Relaxed crystal structures

RbAu4Bi4 (P42/nmc), relaxed in r2SCAN+rVV10:
{"group": "P4_2/nmc", "origin": 2, "cell": {"a": 7.211, "c": 9.701}, "sites": [["Rb", "2a", 0.75, 0.25, 0.75], ["Au", "8g", 0.25, 0.0584, 0.6006], ["Bi", "8g", 0.25, 0.0055, 0.8932]]}

KAu4Ga4 (P42/nmc), relaxed in r2SCAN+rVV10:
{"group": "P4_2/nmc", "origin": 2, "cell": {"a": 6.501, "c": 8.636}, "sites": [["K", "2a", 0.75, 0.25, 0.75], ["Au", "8g", 0.25, 0.0383, 0.569], ["Ga", "8g", 0.25, 0.0114, 0.8684]]}

CsAu4Bi4 (P42/nmc), relaxed in r2SCAN+rVV10:
{"group": "P4_2/nmc", "origin": 2, "cell": {"a": 7.208, "c": 9.777}, "sites": [["Cs", "2a", 0.75, 0.25, 0.75], ["Au", "8g", 0.25, 0.0579, 0.6], ["Bi", "8g", 0.25, 0.0067, 0.8913]]}

BaAu4Cd4 (P42/nmc), relaxed in r2SCAN+rVV10:
{"group": "P4_2/nmc", "origin": 2, "cell": {"a": 6.779, "c": 9.206}, "sites": [["Ba", "2a", 0.75, 0.25, 0.75], ["Au", "8g", 0.25, 0.0477, 0.559], ["Cd", "8g", 0.25, 0.0087, 0.8595]]}

RbAu4Sn4 (P42/nmc), relaxed in r2SCAN+rVV10:
{"group": "P4_2/nmc", "origin": 2, "cell": {"a": 6.969, "c": 9.291}, "sites": [["Rb", "2a", 0.75, 0.25, 0.75], ["Au", "8g", 0.25, 0.0507, 0.5912], ["Sn", "8g", 0.25, 0.0082, 0.888]]}

RbAu4Sb4 (P42/nmc), relaxed in r2SCAN+rVV10:
{"group": "P4_2/nmc", "origin": 2, "cell": {"a": 7.08, "c": 9.263}, "sites": [["Rb", "2a", 0.75, 0.25, 0.75], ["Au", "8g", 0.25, 0.0517, 0.5969], ["Sb", "8g", 0.25, 0.0092, 0.8944]]}

RbAu4Pb4 (P42/nmc), relaxed in r2SCAN+rVV10:
{"group": "P4_2/nmc", "origin": 2, "cell": {"a": 7.166, "c": 9.738}, "sites": [["Rb", "2a", 0.75, 0.25, 0.75], ["Au", "8g", 0.25, 0.0578, 0.5961], ["Pb", "8g", 0.25, 0.0054, 0.8889]]}
